Relaxed structures: amorphous In50Zr26Sn24 oxide

A learned potential made each cell by melting and quenching, and DFT then relaxed it at 0 K.

A cell of the glass, with its volume free (In18O63Sn9Zr9), relaxed in r2SCAN+rVV10:
99
Lattice="10.9876 0 0 0 10.9876 0 0 0 10.9876" pbc="T T T"
O 4.325 6.186 0.045
O 7.812 0.906 0.056
O 9.992 2.848 0.271
In 8.724 4.707 0.275
O 0.726 8.322 0.269
O 4.851 1.024 0.389
Sn 5.995 7.574 0.444
O 9.273 9.212 0.442
In 2.877 7.883 0.455
O 2.12 2.051 0.601
O 10.373 5.89 0.768
In 3.114 4.636 1.032
O 7.115 6.016 0.982
O 7.328 3.378 1.063
Zr 7.738 10.277 1.291
O 4.784 3.515 1.541
In 0.414 2.72 1.722
O 2.306 6.5 1.902
O 4.532 8.072 1.888
Sn 10.802 9.301 1.878
O 1.677 10.252 1.886
O 7.055 8.568 2.138
Sn 4.814 1.64 2.301
In 6.392 4.65 2.496
O 9.422 10.636 2.558
O 1.834 3.978 2.666
In 0.459 5.805 2.659
O 6.176 0.17 2.892
O 10.194 4.186 2.977
O 10.703 7.737 3.088
O 0.562 1.421 3.392
O 3.324 1.373 3.483
In 5.563 9.171 3.477
In 3.454 7.028 3.638
O 5.822 2.767 3.689
O 4.937 5.528 3.922
Zr 2.164 10.74 3.954
O 7.646 5.07 4.105
O 3.419 9.191 4.061
O 0.419 9.821 4.448
In 9.928 0.531 4.451
O 8.721 2.281 4.498
In 1.609 2.804 4.565
O 1.67 6.433 4.603
In 6.931 1.293 4.716
Sn 9.343 4.209 4.774
Zr 0.081 7.906 5.179
O 5.626 8.067 5.204
O 7.966 10.564 5.182
In 4.775 3.606 5.342
In 6.51 6.182 5.386
O 10.007 6.153 5.369
O 2.839 4.112 5.498
O 2.046 0.921 5.699
O 10.972 3.427 5.835
O 5.876 2.072 6.294
O 10.193 0.478 6.546
O 9.654 8.578 6.515
O 8.604 4.378 6.748
Zr 2.18 5.689 6.696
O 1.486 7.762 6.7
O 5.64 4.803 6.838
O 7.347 7.03 7.058
Sn 8.636 10.225 7.053
In 9.268 6.554 7.416
O 3.862 6.893 7.392
In 5.773 8.317 7.384
In 1.121 0.606 7.499
In 6.954 3.201 7.661
Sn 10.231 3.63 7.773
O 0.481 5.344 7.812
O 4.204 9.667 7.918
O 6.792 10.086 7.923
O 3.064 4.528 8.089
Sn 2.642 8.479 8.172
O 8.736 2.336 8.46
O 0.451 2.288 8.65
O 1.138 9.769 8.555
O 9.336 10.527 8.907
O 5.926 1.583 9.044
Zr 4.765 5.467 8.961
O 2.796 0.944 9.093
O 10.091 7.499 9.082
O 9.584 4.928 9.31
In 2.358 2.994 9.435
O 6.532 4.35 9.389
O 5.706 7.324 9.359
O 2.156 7.101 9.517
Zr 5.26 10.745 9.453
Sn 10.558 9.255 9.804
Zr 0.345 6.052 9.999
Zr 9.467 1.349 10.059
O 4.184 3.765 10.14
O 3.411 9.682 10.482
O 1.522 4.528 10.64
O 0.139 0.105 10.729
Zr 5.906 2.82 10.672
O 6.292 9.569 10.821
Sn 2.163 0.194 10.952

A cell of the glass, with its volume free (In18O63Sn9Zr9), relaxed in r2SCAN+rVV10:
99
Lattice="10.8635 0 0 0 10.8635 0 0 0 10.8635" pbc="T T T"
O 5.962 0.451 0.204
O 3.229 9.973 0.21
O 6.562 3.169 0.263
O 8.978 5.075 0.351
O 8.564 0.274 0.479
Zr 2.368 6.352 0.535
O 7.667 8.728 0.822
Zr 1.191 9.535 0.81
In 10.302 1.585 0.977
O 3.63 4.531 1.096
O 10.465 8.343 1.144
O 6.011 5.788 1.277
In 10.68 4.811 1.394
Sn 4.164 0.441 1.482
Sn 7.184 1.441 1.518
O 0.937 3.006 1.534
In 5.837 7.964 1.495
In 7.692 4.591 1.905
O 8.679 2.669 2.012
O 3.88 7.149 1.974
Zr 9.012 9.488 2.037
O 1.204 6.131 2.179
O 10.695 10.767 2.219
O 5.466 1.692 2.514
O 4.906 9.7 2.6
O 2.592 0.904 2.763
O 1.65 8.946 2.779
Sn 4.613 5.385 2.876
O 9.22 5.748 2.976
O 7.804 0.076 3.133
In 0.015 7.398 3.238
In 2.093 2.861 3.395
O 6.467 7.621 3.57
O 6.482 4.817 3.652
O 9.017 8.295 3.652
O 3.94 3.724 3.756
In 3.468 8.591 3.792
In 1.011 10.84 4.024
O 10.703 1.829 4.216
O 1.046 4.509 4.236
In 6.416 9.735 4.283
O 3.605 6.493 4.411
In 5.473 2.42 4.496
Zr 7.923 6.443 4.451
In 8.926 0.879 5.052
O 7.532 2.426 5.083
O 5.179 0.454 5.158
O 0.56 7.205 5.23
O 2.401 9.837 5.193
O 9.123 4.663 5.49
Sn 10.843 3.379 5.605
Sn 1.976 5.798 5.588
O 4.941 8.778 5.565
O 10.454 10.113 5.64
O 2.035 2.522 5.713
O 7.689 10.239 5.926
O 6.569 5.712 6.178
O 8.468 7.45 6.205
In 4.672 6.734 6.316
O 5.299 3.133 6.464
Zr 7.356 3.75 6.613
O 3.494 4.981 6.617
O 9.803 2.158 6.846
Zr 1.409 9.038 6.786
O 0.746 4.787 6.913
O 2.58 7.37 6.852
Sn 4.852 10.405 6.892
In 10.099 6.215 6.965
Sn 9.061 9.285 7.067
Zr 3.301 3.088 7.19
O 10.644 8.124 7.679
O 4.028 1.2 7.852
O 1.02 10.735 7.907
O 8.682 5.09 7.977
O 5.31 7.662 8.016
O 3.291 9.585 8.008
In 7.189 6.705 8.089
O 7.23 2.659 8.341
Sn 10.564 1.266 8.53
O 6.092 10.648 8.468
O 9.073 10.738 8.55
O 1.641 2.363 8.695
O 8.036 8.452 8.696
O 4.159 3.577 9.211
In 2.562 0.414 9.28
In 5.559 1.815 9.315
O 6.623 5.259 9.398
Zr 3.99 8.252 9.447
In 8.324 3.888 9.676
Zr 7.389 9.91 9.923
O 9.907 2.507 9.96
O 3.933 6.32 10.026
O 1.941 8.023 10.39
O 5.604 8.707 10.415
O 0.706 0.328 10.549
In 2.237 3.25 10.547
Sn 5.151 4.76 10.536
O 1.177 5.018 10.515
O 3.569 1.655 10.815

A cell of the glass, with its volume free (In18O63Sn9Zr9), relaxed in r2SCAN+rVV10:
99
Lattice="11.0866 0 0 0 11.0866 0 0 0 11.0866" pbc="T T T"
O 1.5 3.698 0.241
In 5.055 9.786 0.28
O 1.294 6.572 0.463
O 4.935 1.687 0.616
O 9.512 6.016 0.563
Sn 3.19 2.699 0.662
O 0.619 9.018 0.759
O 9.918 2.718 1.105
O 6.854 6.878 1.244
Sn 2.478 8.136 1.215
Sn 8.022 0.199 1.328
In 5.177 5.533 1.414
O 1.97 1.34 1.539
O 6.847 4.165 1.607
O 3.519 9.844 1.66
Sn 10.852 7.157 1.775
In 8.879 4.413 1.947
O 6.721 9.839 1.93
O 4.017 3.82 2.08
O 3.862 6.98 2.21
O 9.73 0.218 2.338
Zr 0.117 1.644 2.373
In 5.745 2.617 2.482
O 9.428 8.41 2.47
O 7.262 1.235 2.843
O 1.361 7.82 2.927
In 7.413 7.91 2.925
O 10.309 5.663 3.005
In 2.857 0.104 3.088
O 4.708 0.952 3.542
O 0.724 0.102 3.73
O 0.54 2.986 3.657
In 10.074 9.857 3.837
O 5.652 8.559 3.881
O 8.791 3.74 3.967
Zr 6.08 10.567 3.96
In 3.415 7.71 4.142
O 5.885 3.345 4.514
O 8.03 10.026 4.479
O 3.049 9.719 4.607
O 7.9 6.87 4.699
In 9.521 5.526 4.903
O 2.692 1.475 5.008
O 4.83 6.381 5.113
Sn 7.717 2.7 5.229
Sn 1.256 2.892 5.462
O 6.414 1.143 5.615
Zr 4.527 2.32 5.701
In 1.509 10.681 5.673
O 2.928 3.899 5.807
O 10.813 9.529 5.767
O 2.421 6.978 5.947
In 6.369 7.664 5.934
O 9.029 1.318 5.992
O 5.66 9.8 5.993
O 10.847 3.986 6.152
In 7.735 10.731 6.478
Zr 3.866 5.535 6.58
O 8.067 4.094 6.712
O 10.118 6.455 6.709
O 0.986 1.447 6.939
O 5.09 3.809 7.104
In 9.854 8.414 7.306
O 7.753 8.687 7.316
O 4.261 1.209 7.479
O 2.499 10.221 7.468
O 5.734 6.245 7.602
Sn 4.622 10.25 7.631
In 10.171 1.238 7.737
In 2.161 8.076 7.658
Zr 9.989 4.74 7.851
O 4.303 8.302 7.911
O 9.33 10.504 8.143
Sn 6.716 4.55 8.218
O 6.471 11.041 8.285
O 2.925 6.158 8.518
O 0.427 8.545 8.612
In 2.369 0.919 8.69
O 9.633 2.866 8.814
O 8.443 5.559 8.895
O 0.454 4.697 9.137
O 6.67 2.885 9.259
Zr 4.793 6.963 9.488
Zr 7.753 9.877 9.453
Zr 5.412 1.487 9.647
O 4.117 10.784 9.61
O 0.492 0.817 9.655
O 3.392 2.429 9.734
O 9.079 8.322 9.87
O 6.26 5.66 10.05
O 6.36 8.431 10.054
Sn 1.991 5.335 10.201
In 10.862 9.804 10.183
In 10.932 2.812 10.382
Zr 7.971 6.757 10.564
O 3.899 5.383 10.742
O 3.682 8.19 10.679
O 6.655 0.112 10.794
O 9.1 10.824 10.783

A cell of the glass, with its volume free (In18O63Sn9Zr9), relaxed in r2SCAN+rVV10:
99
Lattice="11.0164 0 0 0 11.0164 0 0 0 11.0164" pbc="T T T"
O 10.922 1.978 0.12
O 8.335 2.6 0.138
In 3.421 8.7 0.4
O 8.292 10.913 0.397
O 10.619 4.533 0.489
O 5.756 3.843 0.577
O 2.401 10.539 0.749
O 10.559 7.46 0.818
Zr 9.342 9.04 0.89
O 10.804 10.486 1.111
O 2.801 3.757 1.263
O 7.892 5.338 1.302
Zr 9.533 1.206 1.543
O 5.013 9.298 1.588
In 5.657 0.224 1.699
Sn 7.44 3.446 1.795
O 4.451 1.861 2.036
In 0.852 3.557 2.025
In 9.751 5.85 2.011
O 8.151 8.346 2.258
O 7.316 1.463 2.351
O 0.787 5.733 2.424
O 2.686 8.441 2.42
O 9.494 3.082 2.531
O 0.529 1.426 2.674
In 1.348 10.393 2.725
Zr 4.218 3.699 2.761
O 6.21 4.082 3.265
O 9.419 0.303 3.501
Zr 1.734 7.083 3.641
Zr 4.355 9.081 3.646
O 3.103 5.319 3.706
O 0.332 8.743 3.681
O 6.073 10.418 3.695
O 5.513 7.368 3.817
O 8.788 5.955 3.905
Zr 7.465 7.501 3.898
O 3.096 10.682 3.963
Sn 7.578 0.598 4.219
O 0.698 3.642 4.239
O 3.451 2.692 4.379
Zr 10.479 2.027 4.481
O 8.364 2.455 4.762
In 7.505 4.411 4.881
O 3.184 7.867 4.88
Sn 2.417 4.189 5.214
O 8.225 8.823 5.196
O 0.783 6.696 5.444
In 10.266 8.206 5.405
O 1.013 1.142 5.512
In 3.073 0.946 5.573
O 6.869 6.239 5.787
In 4.729 6.79 5.858
O 6.276 3.089 6.04
O 7.126 0.452 6.135
O 4.119 4.845 6.22
O 5.052 9.002 6.248
O 9.757 1.283 6.356
O 8.637 4.219 6.75
In 7.001 9.531 6.832
O 1.449 4.283 6.902
O 10.438 9.598 6.914
Zr 8.001 2.228 6.979
O 3.466 2.33 7.172
O 9.749 6.942 7.239
O 2.319 10.696 7.191
Sn 0.296 0.364 7.294
Sn 5.095 3.584 7.532
In 0.891 6.197 7.487
Sn 7.969 5.96 7.576
O 3.219 6.984 7.624
In 3.426 9.074 7.633
O 7.166 7.782 7.987
O 0.405 2.1 8.431
O 6.07 5.249 8.38
O 6.443 2.369 8.52
Sn 2.098 3.144 8.502
In 10.097 8.573 8.708
O 8.924 1.833 8.836
O 7.08 10.417 8.794
O 0.749 7.435 9.128
O 3.823 4.075 9.207
O 0.197 10.468 9.199
O 0.809 4.571 9.302
O 8.713 5.016 9.339
In 4.169 6.292 9.376
O 4.343 8.907 9.5
Zr 10.051 3.385 9.771
In 6.503 8.669 9.796
Sn 7.351 1.086 9.902
O 2.551 1.74 9.958
O 8.633 8.424 10.156
In 6.935 5.218 10.453
Sn 1.11 0.464 10.616
O 5.776 6.908 10.618
O 5.57 0.913 10.762
In 0.904 6.151 10.856
In 4.178 2.537 10.978
O 2.872 6.733 10.951
